Relaxed structures from a DFT study of RuCp2 adsorbed on amorphous HfO2 with 6.7 F per nm²

They can include metastable forms and reference structures, such as a clean host or a free molecule. Learned potentials proposed many of the starting structures, and made any amorphous part.

A slab (C10F8H16Hf28O55Ru), relaxed in r2SCAN+rVV10 with the first 49 atoms held:
118
Lattice="11.0452 0 0 -0.3012 10.8186 0 0 0 34" pbc="T T F"
H 3.936 6.808 5
O 4.146 7.473 5.655
H 0.503 1.544 6.021
H 2.618 3.776 6.006
O 1.034 0.885 6.479
O 1.971 3.436 6.627
H 6.892 8.544 6.691
O 1.544 9.102 6.869
O 9.528 8.735 7.066
Hf 3.057 7.979 7.209
H 4.377 10.627 7.22
O 2.018 6.307 7.3
O 4.565 9.685 7.311
O 6.901 8.257 7.61
Hf -0.088 9.996 7.559
O 10.165 4.413 7.75
Hf 2.333 1.742 7.914
O 4.261 1.958 7.916
Hf 1.026 4.792 7.981
H 6.879 6.044 7.958
O 9.872 0.572 8.287
O 6.962 5.309 8.578
O 7.571 2.533 8.751
Hf 8.725 8.243 8.782
O 1.72 0.124 8.932
Hf 5.617 9.168 9.042
O 1.548 3.061 9.13
Hf 8.717 4.309 9.109
O 3.958 7.954 9.117
Hf 5.618 2.347 9.356
O 9.403 6.454 9.389
O 10.53 9.066 9.431
O 5.564 0.263 9.567
Hf 8.797 1.012 9.78
O 7.66 9.826 9.836
O 0.983 5.385 9.872
O 5.046 4.194 9.951
O 6.887 7.56 9.973
O 9.74 2.813 10.215
Hf 6.206 5.764 10.69
O 1.466 8.172 10.661
Hf 0.733 10.249 10.7
Hf -0.152 6.857 10.828
Hf 0.517 3.438 10.92
O 7.726 4.499 10.956
O 4.279 2.079 11.061
O 6.846 1.814 11.203
Hf 3.387 7.977 11.179
O 5.192 9.052 11.168
O 9.945 0.186 11.257
O 0.978 1.494 11.352
O 4.179 6.146 11.361
O 10.295 5.044 11.609
O 2.763 10.18 11.575
Hf 5.182 0.325 11.659
Hf 4.034 3.961 11.812
O 9.395 8.116 11.812
Hf 7.374 8.718 11.773
O 2.048 4.109 12.184
O 6.847 6.837 12.387
Hf 7.384 3.188 12.592
O 6.691 10.457 12.627
O 5.776 4.409 12.654
O 0.404 9.882 12.726
O 0.4 6.851 12.935
Hf 10.716 1.053 12.982
O -0.046 3.139 13.23
O 2.969 8.088 13.243
O 8.789 1.793 13.347
O 4.39 0.162 13.524
O 3.789 2.751 13.539
Hf 10.303 5.119 13.595
O 8.317 4.713 13.745
Hf 2.208 10.106 13.741
Hf 10.103 8.591 13.756
O 7.868 8.6 13.925
O 1.509 1.175 14.032
O 6.402 1.96 14.006
Hf 1.912 3.296 14.113
Hf 7.488 6.566 14.236
Hf 7.782 0.319 14.302
O 9.489 10.495 14.288
O 3.316 5.172 14.392
Hf 1.901 6.855 14.408
O 9.485 6.789 14.626
O 0.855 5.014 14.84
F 5.488 7.118 14.806
Hf 4.605 1.598 14.925
O 0.936 8.6 14.876
H 7.979 2.787 15.512
F 3.01 10.816 15.634
F 6.14 0.184 15.654
H 10.65 2.229 15.736
F 5.186 3.499 15.842
Hf 4.632 5.492 15.792
F 2.845 2.621 15.87
F 6.771 5.504 15.902
F 3.167 7.047 16.072
H 7.699 9.26 16.05
C 8.545 2.655 16.419
C 9.959 2.439 16.538
H 10.32 9.449 16.751
C 8.085 9.647 16.985
C 9.463 9.664 17.374
Ru 8.934 0.853 17.639
F 4.258 5.295 17.647
C 8.018 2.852 17.729
C 10.301 2.516 17.919
H 6.987 3.064 17.966
C 7.289 10.006 18.117
H 6.213 10.073 18.133
H 0.246 2.395 18.33
C 9.1 2.768 18.653
C 9.512 10.026 18.75
C 8.175 10.237 19.208
H 10.41 10.139 19.338
H 9.026 2.871 19.725
H 7.886 10.535 20.204

A slab (C10F8H16Hf28O55Ru), relaxed in r2SCAN+rVV10 with the first 49 atoms held:
118
Lattice="11.0452 0 0 -0.3012 10.8186 0 0 0 34" pbc="T T F"
H 3.936 6.808 5
O 4.146 7.473 5.655
H 0.503 1.544 6.021
H 2.618 3.776 6.006
O 1.034 0.885 6.479
O 1.971 3.436 6.627
H 6.892 8.544 6.691
O 1.544 9.102 6.869
O 9.528 8.735 7.066
Hf 3.057 7.979 7.209
H 4.377 10.627 7.22
O 2.018 6.307 7.3
O 4.565 9.685 7.311
O 6.901 8.257 7.61
Hf -0.088 9.996 7.559
O 10.165 4.413 7.75
Hf 2.333 1.742 7.914
O 4.261 1.958 7.916
Hf 1.026 4.792 7.981
H 6.879 6.044 7.958
O 9.872 0.572 8.287
O 6.962 5.309 8.578
O 7.571 2.533 8.751
Hf 8.725 8.243 8.782
O 1.72 0.124 8.932
Hf 5.617 9.168 9.042
O 1.548 3.061 9.13
Hf 8.717 4.309 9.109
O 3.958 7.954 9.117
Hf 5.618 2.347 9.356
O 9.403 6.454 9.389
O 10.53 9.066 9.431
O 5.564 0.263 9.567
Hf 8.797 1.012 9.78
O 7.66 9.826 9.836
O 0.983 5.385 9.872
O 5.046 4.194 9.951
O 6.887 7.56 9.973
O 9.74 2.813 10.215
Hf 6.206 5.764 10.69
O 1.466 8.172 10.661
Hf 0.733 10.249 10.7
Hf -0.152 6.857 10.828
Hf 0.517 3.438 10.92
O 7.726 4.499 10.956
O 4.279 2.079 11.061
O 6.846 1.814 11.203
Hf 3.387 7.977 11.179
O 5.192 9.052 11.168
O 9.955 0.182 11.25
O 0.982 1.497 11.352
O 4.178 6.146 11.361
O 10.296 5.043 11.61
O 2.767 10.182 11.576
Hf 5.177 0.323 11.656
Hf 4.034 3.96 11.813
O 9.397 8.117 11.812
Hf 7.375 8.718 11.772
O 2.047 4.107 12.188
O 6.85 6.836 12.388
Hf 7.384 3.188 12.592
O 6.689 10.456 12.623
O 5.775 4.409 12.652
O 0.41 9.884 12.727
O 0.402 6.853 12.934
Hf 10.721 1.053 12.98
O -0.046 3.138 13.24
O 2.972 8.091 13.242
O 8.79 1.781 13.312
O 4.397 0.17 13.525
O 3.795 2.755 13.545
Hf 10.307 5.12 13.597
O 8.321 4.711 13.748
Hf 2.214 10.11 13.743
Hf 10.107 8.595 13.756
O 7.871 8.605 13.921
O 1.515 1.176 14.032
O 6.421 1.969 14.028
Hf 1.914 3.299 14.12
Hf 7.492 6.568 14.237
Hf 7.786 0.315 14.293
O 9.494 10.498 14.291
O 3.318 5.174 14.399
Hf 1.904 6.857 14.409
O 9.487 6.792 14.625
O 0.857 5.019 14.842
F 5.495 7.124 14.809
Hf 4.615 1.603 14.929
O 0.937 8.601 14.877
H 8.372 2.696 15.422
F 3.318 -0.001 15.636
F 6.15 0.176 15.65
Hf 4.635 5.501 15.797
H 10.959 1.923 15.908
F 2.846 2.618 15.874
F 5.182 3.507 15.852
F 6.776 5.507 15.903
F 3.17 7.058 16.069
H 7.614 9.214 16.06
C 8.833 2.528 16.382
C 10.211 2.217 16.631
H 10.232 9.219 16.797
C 8.011 9.562 17.003
C 9.382 9.492 17.407
C 8.203 2.79 17.636
Ru 8.987 0.731 17.661
F 4.26 5.316 17.653
H 7.172 3.077 17.772
C 10.43 2.305 18.036
C 7.228 9.977 18.126
H 6.159 10.112 18.13
H 0.323 2.127 18.538
C 9.19 2.654 18.655
C 9.442 9.855 18.783
C 8.115 10.154 19.226
H 10.339 9.911 19.38
H 9.027 2.787 19.713
H 7.836 10.472 20.219

A slab (C10F8H16Hf28O55Ru), relaxed in r2SCAN+rVV10 with the first 49 atoms held:
118
Lattice="11.0452 0 0 -0.3012 10.8186 0 0 0 34" pbc="T T F"
H 3.936 6.808 5
O 4.146 7.473 5.655
H 0.503 1.544 6.021
H 2.618 3.776 6.006
O 1.034 0.885 6.479
O 1.971 3.436 6.627
H 6.892 8.544 6.691
O 1.544 9.102 6.869
O 9.528 8.735 7.066
Hf 3.057 7.979 7.209
H 4.377 10.627 7.22
O 2.018 6.307 7.3
O 4.565 9.685 7.311
O 6.901 8.257 7.61
Hf -0.088 9.996 7.559
O 10.165 4.413 7.75
Hf 2.333 1.742 7.914
O 4.261 1.958 7.916
Hf 1.026 4.792 7.981
H 6.879 6.044 7.958
O 9.872 0.572 8.287
O 6.962 5.309 8.578
O 7.571 2.533 8.751
Hf 8.725 8.243 8.782
O 1.72 0.124 8.932
Hf 5.617 9.168 9.042
O 1.548 3.061 9.13
Hf 8.717 4.309 9.109
O 3.958 7.954 9.117
Hf 5.618 2.347 9.356
O 9.403 6.454 9.389
O 10.53 9.066 9.431
O 5.564 0.263 9.567
Hf 8.797 1.012 9.78
O 7.66 9.826 9.836
O 0.983 5.385 9.872
O 5.046 4.194 9.951
O 6.887 7.56 9.973
O 9.74 2.813 10.215
Hf 6.206 5.764 10.69
O 1.466 8.172 10.661
Hf 0.733 10.249 10.7
Hf -0.152 6.857 10.828
Hf 0.517 3.438 10.92
O 7.726 4.499 10.956
O 4.279 2.079 11.061
O 6.846 1.814 11.203
Hf 3.387 7.977 11.179
O 5.192 9.052 11.168
O 9.953 0.185 11.257
O 0.981 1.495 11.354
O 4.178 6.144 11.359
O 10.297 5.043 11.613
O 2.766 10.185 11.58
Hf 5.177 0.326 11.653
Hf 4.035 3.96 11.814
O 9.396 8.114 11.82
Hf 7.381 8.713 11.761
O 2.051 4.101 12.189
O 6.845 6.842 12.388
Hf 7.387 3.192 12.598
O 6.703 10.459 12.575
O 5.773 4.408 12.656
O 0.409 9.881 12.728
O 0.397 6.85 12.936
Hf 10.732 1.055 12.991
O -0.038 3.139 13.233
O 2.977 8.083 13.237
O 8.799 1.792 13.309
O 4.421 0.13 13.536
O 3.792 2.732 13.539
Hf 10.301 5.113 13.6
O 8.309 4.737 13.73
Hf 2.217 10.1 13.743
Hf 10.113 8.592 13.767
O 7.866 8.623 13.938
O 1.531 1.168 14.027
O 6.403 1.939 13.985
Hf 1.912 3.288 14.12
Hf 7.793 0.308 14.235
Hf 7.488 6.589 14.238
O 9.497 10.495 14.302
O 3.324 5.159 14.384
Hf 1.907 6.85 14.402
O 9.488 6.794 14.64
O 0.866 5.023 14.837
F 5.482 7.111 14.793
Hf 4.62 1.588 14.913
O 0.95 8.599 14.871
F 3.332 0 15.639
F 6.264 0.175 15.681
F 5.213 3.499 15.816
Hf 4.636 5.485 15.783
F 2.874 2.624 15.873
F 6.785 5.527 15.916
F 3.171 7.037 16.065
H 7.373 2.876 16.376
H 9.518 4.483 16.374
C 8.392 2.555 16.523
C 9.538 3.409 16.496
C 10.703 2.609 16.737
C 8.859 1.212 16.777
H 0.672 2.969 16.829
C 10.287 1.256 16.913
H 8.236 0.346 16.968
H 10.937 0.412 17.08
F 4.24 5.271 17.631
Ru 9.362 2.487 18.454
H 7.045 3.587 19.85
H 9.314 5.045 19.851
C 8.041 3.212 20.029
C 9.243 3.984 20.029
C 8.392 1.854 20.3
C 10.336 3.104 20.3
H 7.705 1.025 20.364
H 0.33 3.385 20.363
C 9.809 1.787 20.469
H 10.379 0.897 20.688

A slab (C10F8H16Hf28O55Ru), relaxed in r2SCAN+rVV10 with the first 49 atoms held:
118
Lattice="11.0452 0 0 -0.3012 10.8186 0 0 0 34" pbc="T T F"
H 3.936 6.808 5
O 4.146 7.473 5.655
H 0.503 1.544 6.021
H 2.618 3.776 6.006
O 1.034 0.885 6.479
O 1.971 3.436 6.627
H 6.892 8.544 6.691
O 1.544 9.102 6.869
O 9.528 8.735 7.066
Hf 3.057 7.979 7.209
H 4.377 10.627 7.22
O 2.018 6.307 7.3
O 4.565 9.685 7.311
O 6.901 8.257 7.61
Hf -0.088 9.996 7.559
O 10.165 4.413 7.75
Hf 2.333 1.742 7.914
O 4.261 1.958 7.916
Hf 1.026 4.792 7.981
H 6.879 6.044 7.958
O 9.872 0.572 8.287
O 6.962 5.309 8.578
O 7.571 2.533 8.751
Hf 8.725 8.243 8.782
O 1.72 0.124 8.932
Hf 5.617 9.168 9.042
O 1.548 3.061 9.13
Hf 8.717 4.309 9.109
O 3.958 7.954 9.117
Hf 5.618 2.347 9.356
O 9.403 6.454 9.389
O 10.53 9.066 9.431
O 5.564 0.263 9.567
Hf 8.797 1.012 9.78
O 7.66 9.826 9.836
O 0.983 5.385 9.872
O 5.046 4.194 9.951
O 6.887 7.56 9.973
O 9.74 2.813 10.215
Hf 6.206 5.764 10.69
O 1.466 8.172 10.661
Hf 0.733 10.249 10.7
Hf -0.152 6.857 10.828
Hf 0.517 3.438 10.92
O 7.726 4.499 10.956
O 4.279 2.079 11.061
O 6.846 1.814 11.203
Hf 3.387 7.977 11.179
O 5.192 9.052 11.168
O 9.96 0.184 11.25
O 0.984 1.497 11.351
O 4.181 6.146 11.36
O 10.29 5.044 11.604
O 2.767 10.182 11.58
Hf 5.179 0.325 11.653
Hf 4.037 3.96 11.812
O 9.396 8.117 11.823
Hf 7.38 8.714 11.767
O 2.052 4.106 12.185
O 6.858 6.837 12.389
Hf 7.388 3.189 12.6
O 6.697 10.457 12.588
O 5.775 4.41 12.656
O 0.411 9.882 12.728
O 0.403 6.847 12.933
Hf 10.728 1.057 12.985
O -0.041 3.142 13.226
O 2.971 8.082 13.24
O 8.792 1.784 13.295
O 4.412 0.144 13.532
O 3.798 2.743 13.542
Hf 10.301 5.124 13.587
Hf 2.216 10.102 13.741
O 8.318 4.718 13.758
Hf 10.11 8.598 13.769
O 7.86 8.621 13.947
O 1.533 1.174 14.018
O 6.412 1.95 14.006
Hf 1.916 3.293 14.112
Hf 7.487 6.585 14.244
Hf 7.794 0.304 14.255
O 9.493 10.497 14.284
O 3.308 5.158 14.396
Hf 1.902 6.851 14.406
O 9.488 6.796 14.628
O 0.844 5.009 14.845
F 5.472 7.1 14.781
Hf 4.62 1.593 14.917
O 0.944 8.598 14.874
F 3.322 0.005 15.64
F 6.216 0.161 15.663
F 5.202 3.497 15.833
Hf 4.631 5.483 15.789
F 2.853 2.619 15.871
H 10.312 3.14 15.935
F 6.777 5.534 15.923
F 3.168 7.041 16.066
C 10.017 2.187 16.349
H 7.776 2.333 16.317
C 8.661 1.747 16.533
H 0.926 1.199 16.817
C 10.892 1.173 16.842
C 8.714 0.447 17.172
C 10.092 0.109 17.352
H 7.562 10.675 17.473
F 4.245 5.29 17.641
H 10.166 10.011 17.781
Ru 9.64 1.939 18.458
H 10.247 4.733 19.009
C 9.962 3.818 19.504
H 7.725 3.898 19.474
C 8.628 3.375 19.751
C 10.858 2.83 20.016
H 0.89 2.872 19.977
C 8.697 2.114 20.419
C 10.075 1.777 20.583
H 7.855 1.522 20.743
H 10.459 0.885 21.053
